Relaxed crystal structures

Mg2Sn2As3P (C2), relaxed in r2SCAN:
{"group": "C2", "cell": {"a": 13.235, "b": 6.062, "c": 6.025, "beta": 116.85}, "sites": [["Mg", "4c", 0.1211, 0, 0.8631], ["Sn", "4c", 0.1241, 0.5106, 0.3778], ["As", "2a", 0, 0.2582, 0], ["As", "4c", 0.2502, 0.2578, 0.7527], ["P", "2b", 0, 0.7493, 0.5]]}

ScAsTe (Pnma), relaxed in r2SCAN:
{"group": "Pnma", "cell": {"a": 7.244, "b": 3.924, "c": 9.496}, "sites": [["Sc", "4c", 0.2366, 0.25, 0.1586], ["As", "4c", 0.1012, 0.25, 0.4589], ["Te", "4c", 0.0787, 0.25, 0.8505]]}

BeSnAsP (Cc), relaxed in r2SCAN:
{"group": "Cc", "cell": {"a": 7.8, "b": 7.793, "c": 6.754, "beta": 125}, "sites": [["Be", "4a", 0, 0.1161, 0], ["Sn", "4a", 0.0118, 0.3711, 0.4994], ["As", "4a", 0.354, 0.152, 0.2493], ["P", "4a", 0.406, 0.4002, 0.7498]]}

Ga5As3Te3 (Cm), relaxed in r2SCAN:
{"group": "Cm", "cell": {"a": 7.09, "b": 12.311, "c": 7.062, "beta": 109.12}, "sites": [["Ga", "4b", 0, 0.3487, 0], ["Ga", "2a", 0.5094, 0, 0.5326], ["Ga", "4b", -0.0191, 0.1758, 0.4934], ["As", "4b", 0.112, 0.3378, 0.3739], ["As", "2a", 0.6582, 0, 0.8951], ["Te", "2a", 0.1115, 0, 0.3534], ["Te", "4b", 0.1023, 0.1578, 0.8869]]}
